Relaxed structures: P-3m1 Sb2Te(0001) on Ibam SiSe2(100)

7 cells of Sb2Te(0001) on 2 of SiSe2(100), with [1-540] along [01-1]; the film is strained by +2.5% and −2.5% in the plane and +0.3% along its normal. The learned potential PET-MAD placed the film on the substrate, for up to three pairs of terminations. DFT then relaxed up to 6 Å on each side of the interface, with the rest of the substrate held and the rest of the film rigid, and the same atoms of each slab alone.

The interface (42 Sb, 48 Se, 24 Si and 21 Te atoms), relaxed in r2SCAN+rVV10:
135
Lattice="5.8508 9.6415 0 -5.8508 9.6415 0 0 0 50.4" pbc="T T F"
Se 0.01 3.614 7.309
Se -2.918 6.03 7.326
Se 2.932 6.03 7.326
Se 0.01 13.256 7.309
Si -1.452 4.814 8.581
Si 1.473 4.811 8.583
Si -1.452 14.456 8.581
Si 1.473 14.452 8.583
Se 0.011 6.028 9.841
Se -2.913 13.224 9.827
Se 2.938 13.224 9.827
Se 0.011 15.669 9.841
Se -0.002 1.191 10.379
Se -2.926 8.455 10.375
Se 2.924 8.455 10.375
Se -0.002 10.833 10.379
Si -4.389 9.642 11.662
Si -1.464 9.641 11.662
Si 1.462 9.642 11.662
Si 4.387 9.641 11.662
Se 0 8.445 12.939
Se -2.925 10.838 12.939
Se 2.925 10.838 12.939
Se 0 18.087 12.939
Se 0 3.625 13.377
Se -2.925 6.017 13.377
Se 2.925 6.017 13.377
Se 0 13.266 13.377
Si -1.463 4.821 14.66
Si 1.463 4.821 14.66
Si -1.463 14.462 14.66
Si 1.463 14.462 14.66
Se 0 6.017 15.942
Se -2.925 13.266 15.942
Se 2.925 13.266 15.942
Se 0 15.659 15.942
Se 0 1.196 16.381
Se -2.925 8.445 16.381
Se 2.925 8.445 16.381
Se 0 10.838 16.381
Si -4.388 9.642 17.664
Si -1.463 9.642 17.664
Si 1.463 9.642 17.664
Si 4.388 9.642 17.664
Se 0 8.445 18.946
Se -2.925 10.838 18.946
Se 2.925 10.838 18.946
Se 0 18.087 18.946
Se 0 3.625 19.385
Se -2.925 6.017 19.385
Se 2.925 6.017 19.385
Se 0 13.266 19.385
Si -1.463 4.822 20.666
Si 1.463 4.82 20.668
Si -1.464 14.46 20.666
Si 1.461 14.463 20.663
Se 2.923 13.277 21.95
Se 0 6.004 21.959
Se -2.926 13.277 21.96
Se -0.002 15.648 21.951
Se 0.03 1.173 22.365
Se 2.839 8.446 22.401
Se -2.875 8.358 22.502
Se -0.061 10.944 22.519
Si 4.372 9.632 23.599
Si -4.414 9.571 23.669
Si 1.453 9.716 23.703
Si -1.481 9.657 23.769
Se 2.992 10.952 24.849
Se -0.078 17.961 24.83
Se 0.039 8.514 25.041
Se -3.023 10.808 24.998
Sb 1.436 4.791 27.909
Sb -1.948 7.531 27.926
Sb 2.305 8.881 27.92
Sb -5.262 10.343 27.944
Sb -1.029 11.697 27.909
Sb 3.128 13.107 27.943
Sb -0.224 15.789 27.942
Sb 0.569 7.099 29.43
Sb 4.782 8.476 29.449
Sb -2.745 9.878 29.419
Sb 1.456 11.227 29.415
Sb -1.93 13.985 29.448
Sb -0.251 3.001 29.475
Sb 2.239 15.375 29.494
Sb -1.172 5.306 31.8
Sb 3.007 6.682 31.794
Sb -4.514 8.062 31.796
Sb -0.336 9.439 31.793
Sb 3.846 10.815 31.797
Sb -3.68 12.194 31.799
Sb 0.501 13.566 31.797
Sb 1.313 4.865 33.312
Sb -2.03 7.62 33.312
Sb 2.149 8.997 33.312
Sb -5.373 10.374 33.312
Sb -1.194 11.752 33.312
Sb 2.985 13.129 33.312
Sb -0.358 15.884 33.312
Te -0.316 3 35.881
Te 0.52 7.132 35.881
Te 4.699 8.509 35.881
Te -2.823 9.886 35.881
Te 1.356 11.264 35.881
Te -1.988 14.019 35.881
Te 2.192 15.396 35.881
Sb -1.16 5.306 37.575
Sb 3.019 6.683 37.575
Sb -4.503 8.06 37.575
Sb -0.324 9.438 37.575
Sb 3.855 10.815 37.575
Sb -3.667 12.192 37.575
Sb 0.512 13.57 37.575
Te 0.443 0.759 39.499
Te 1.279 4.891 39.499
Te -2.064 7.646 39.499
Te 2.115 9.023 39.499
Te -1.229 11.778 39.499
Te 2.95 13.155 39.499
Te -0.393 15.91 39.499
Sb -0.438 3.08 41.464
Sb 0.398 7.212 41.464
Sb 4.577 8.59 41.464
Sb -2.946 9.967 41.464
Sb 1.234 11.344 41.464
Sb -2.11 14.099 41.464
Sb 2.069 15.476 41.464
Te -1.303 5.399 43.137
Te 2.876 6.776 43.137
Te -4.647 8.154 43.137
Te -0.468 9.531 43.137
Te 3.712 10.908 43.137
Te -3.811 12.286 43.137
Te 0.368 13.663 43.137

The strained slab of P-3m1 Sb2Te(0001) alone (42 Sb and 21 Te atoms), relaxed in r2SCAN+rVV10:
63
Lattice="5.8508 9.6415 0 -5.8508 9.6415 0 0 0 28.8" pbc="T T F"
Sb 1.436 4.793 6.82
Sb -1.908 7.548 6.82
Sb 2.271 8.925 6.82
Sb -5.251 10.303 6.82
Sb -1.072 11.68 6.82
Sb 3.107 13.057 6.82
Sb -0.236 15.812 6.82
Sb -0.264 2.979 8.334
Sb 0.572 7.112 8.334
Sb 4.751 8.489 8.334
Sb -2.771 9.866 8.334
Sb 1.408 11.244 8.334
Sb -1.935 13.998 8.334
Sb 2.244 15.376 8.334
Sb -1.153 5.298 10.648
Sb 3.026 6.676 10.648
Sb -4.496 8.053 10.648
Sb -0.317 9.43 10.648
Sb 3.862 10.808 10.648
Sb -3.66 12.185 10.648
Sb 0.519 13.562 10.648
Sb 1.328 4.862 12.155
Sb -2.015 7.616 12.155
Sb 2.164 8.993 12.155
Sb -5.358 10.371 12.155
Sb -1.179 11.748 12.155
Sb 3 13.126 12.155
Sb -0.343 15.88 12.155
Te -0.301 2.996 14.724
Te 0.535 7.128 14.724
Te 4.714 8.506 14.724
Te -2.808 9.883 14.724
Te 1.371 11.26 14.724
Te -1.973 14.015 14.724
Te 2.207 15.392 14.724
Sb -1.145 5.302 16.418
Sb 3.034 6.679 16.418
Sb -4.488 8.057 16.418
Sb -0.309 9.434 16.418
Sb 3.87 10.811 16.418
Sb -3.652 12.189 16.418
Sb 0.527 13.566 16.418
Te 0.458 0.755 18.342
Te 1.294 4.888 18.342
Te -2.05 7.642 18.342
Te 2.129 9.02 18.342
Te -1.214 11.774 18.342
Te 2.965 13.152 18.342
Te -0.378 15.906 18.342
Sb -0.423 3.077 20.307
Sb 0.413 7.209 20.307
Sb 4.592 8.586 20.307
Sb -2.931 9.963 20.307
Sb 1.248 11.341 20.307
Sb -2.095 14.096 20.307
Sb 2.084 15.473 20.307
Te -1.288 5.395 21.98
Te 2.891 6.773 21.98
Te -4.632 8.15 21.98
Te -0.453 9.527 21.98
Te 3.726 10.905 21.98
Te -3.796 12.282 21.98
Te 0.383 13.659 21.98

The interface (42 Sb, 48 Se, 24 Si and 21 Te atoms), relaxed in r2SCAN+rVV10:
135
Lattice="5.8508 9.6415 0 -5.8508 9.6415 0 0 0 50.4" pbc="T T F"
Se 0.01 3.614 7.233
Se 0.01 13.256 7.233
Se -2.918 6.03 7.251
Se 2.932 6.03 7.251
Si -1.452 4.814 8.505
Si 1.473 4.811 8.507
Si -1.452 14.456 8.505
Si 1.473 14.452 8.507
Se 0.011 6.028 9.765
Se -2.913 13.224 9.752
Se 2.938 13.224 9.752
Se 0.011 15.669 9.765
Se -0.002 1.191 10.303
Se -2.926 8.455 10.299
Se 2.924 8.455 10.299
Se -0.002 10.833 10.303
Si -4.389 9.642 11.586
Si -1.464 9.641 11.587
Si 1.462 9.642 11.586
Si 4.387 9.641 11.587
Se 0 8.445 12.863
Se -2.925 10.838 12.863
Se 2.925 10.838 12.863
Se 0 18.087 12.863
Se 0 3.625 13.302
Se -2.925 6.017 13.302
Se 2.925 6.017 13.302
Se 0 13.266 13.302
Si -1.463 4.821 14.584
Si 1.463 4.821 14.584
Si -1.463 14.462 14.584
Si 1.463 14.462 14.584
Se 0 6.017 15.867
Se -2.925 13.266 15.867
Se 2.925 13.266 15.867
Se 0 15.659 15.867
Se 0 1.196 16.306
Se -2.925 8.445 16.306
Se 2.925 8.445 16.306
Se 0 10.838 16.306
Si -4.388 9.642 17.588
Si -1.463 9.642 17.588
Si 1.463 9.642 17.588
Si 4.388 9.642 17.588
Se 0 8.445 18.871
Se -2.925 10.838 18.871
Se 2.925 10.838 18.871
Se 0 18.087 18.871
Se 0 3.625 19.309
Se -2.925 6.017 19.309
Se 2.925 6.017 19.309
Se 0 13.266 19.309
Si -1.462 4.821 20.59
Si 1.463 4.82 20.588
Si -1.462 14.464 20.591
Si 1.464 14.461 20.592
Se 0.002 6.008 21.876
Se -2.925 13.277 21.878
Se 2.928 13.278 21.884
Se 0.002 15.648 21.883
Se -2.954 8.456 22.343
Se 0.063 10.838 22.325
Se -0.017 1.297 22.444
Se 3 8.379 22.428
Si -1.437 9.647 23.562
Si 1.482 9.598 23.618
Si -4.359 9.711 23.637
Si 4.411 9.658 23.695
Se -0.022 8.361 24.803
Se -2.84 10.937 24.816
Se 2.889 10.817 24.939
Se 0.071 18.141 24.953
Te -1.015 2.123 28.004
Te -0.226 6.242 28.02
Te 3.911 7.633 28.002
Te -3.546 8.979 28.025
Te 0.587 10.419 28.019
Te -2.727 13.166 28.015
Te 1.452 14.517 27.987
Sb -1.878 4.433 29.669
Sb 2.293 5.82 29.688
Sb -1.06 8.571 29.688
Sb 3.122 9.952 29.67
Sb -4.388 11.334 29.684
Sb -0.209 12.713 29.682
Sb 0.63 16.826 29.667
Te 0.544 4 31.643
Te -2.802 6.758 31.633
Te 5.561 9.518 31.636
Te 1.392 8.151 31.651
Te -1.952 10.897 31.65
Te 2.214 12.274 31.653
Te -1.134 15.035 31.664
Sb -1.181 2.208 33.592
Sb -0.345 6.34 33.592
Sb 3.834 7.718 33.592
Sb -3.688 9.095 33.592
Sb 0.491 10.473 33.592
Sb -2.852 13.227 33.592
Sb 1.327 14.605 33.592
Te -2.024 4.517 35.284
Te 2.155 5.894 35.284
Te -1.188 8.649 35.284
Te 2.991 10.027 35.284
Te -4.532 11.404 35.284
Te -0.353 12.781 35.284
Te 0.483 16.913 35.284
Sb 0.524 4.028 37.855
Sb -2.82 6.783 37.855
Sb 1.359 8.16 37.855
Sb 5.538 9.537 37.855
Sb -1.984 10.915 37.855
Sb 2.195 12.292 37.855
Sb -1.148 15.047 37.855
Sb -1.175 2.217 39.364
Sb -0.339 6.349 39.364
Sb 3.84 7.726 39.364
Sb -3.682 9.104 39.364
Sb 0.497 10.481 39.364
Sb -2.846 13.236 39.364
Sb 1.333 14.613 39.364
Sb -2.056 4.54 41.676
Sb 2.123 5.917 41.676
Sb -1.22 8.672 41.676
Sb 2.959 10.049 41.676
Sb -4.563 11.427 41.676
Sb -0.384 12.804 41.676
Sb 0.452 16.936 41.676
Sb 0.42 4.101 43.191
Sb -2.923 6.856 43.191
Sb 1.256 8.233 43.191
Sb 5.435 9.611 43.191
Sb -2.087 10.988 43.191
Sb 2.092 12.366 43.191
Sb -1.251 15.12 43.191

The strained slab of P-3m1 Sb2Te(0001) alone (42 Sb and 21 Te atoms), relaxed in r2SCAN+rVV10:
63
Lattice="5.8508 9.6415 0 -5.8508 9.6415 0 0 0 28.8" pbc="T T F"
Te -1.062 2.128 6.806
Te -0.226 6.26 6.806
Te 3.953 7.637 6.806
Te -3.569 9.014 6.806
Te 0.61 10.392 6.806
Te -2.734 13.146 6.806
Te 1.445 14.524 6.806
Sb -1.89 4.441 8.472
Sb 2.289 5.818 8.472
Sb -1.054 8.573 8.472
Sb 3.125 9.95 8.472
Sb -4.397 11.327 8.472
Sb -0.218 12.704 8.472
Sb 0.617 16.837 8.472
Te 0.543 4.013 10.44
Te -2.8 6.767 10.44
Te 1.379 8.144 10.44
Te 5.558 9.522 10.44
Te -1.965 10.899 10.44
Te 2.214 12.277 10.44
Te -1.129 15.031 10.44
Sb -1.187 2.211 12.381
Sb -0.351 6.343 12.381
Sb 3.828 7.72 12.381
Sb -3.694 9.097 12.381
Sb 0.485 10.475 12.381
Sb -2.858 13.229 12.381
Sb 1.321 14.607 12.381
Te -2.03 4.519 14.074
Te 2.149 5.896 14.074
Te -1.194 8.651 14.074
Te 2.985 10.029 14.074
Te -4.538 11.406 14.074
Te -0.358 12.783 14.074
Te 0.477 16.915 14.074
Sb 0.518 4.03 16.645
Sb -2.826 6.785 16.645
Sb 1.353 8.162 16.645
Sb 5.533 9.54 16.645
Sb -1.99 10.917 16.645
Sb 2.189 12.294 16.645
Sb -1.154 15.049 16.645
Sb -1.181 2.219 18.154
Sb -0.345 6.351 18.154
Sb 3.834 7.728 18.154
Sb -3.688 9.105 18.154
Sb 0.491 10.483 18.154
Sb -2.852 13.238 18.154
Sb 1.327 14.615 18.154
Sb -2.062 4.542 20.465
Sb 2.117 5.919 20.465
Sb -1.226 8.674 20.465
Sb 2.953 10.051 20.465
Sb -4.569 11.429 20.465
Sb -0.39 12.806 20.465
Sb 0.446 16.938 20.465
Sb 0.414 4.103 21.981
Sb -2.929 6.858 21.981
Sb 1.25 8.235 21.981
Sb 5.43 9.613 21.981
Sb -2.093 10.99 21.981
Sb 2.086 12.367 21.981
Sb -1.257 15.122 21.981
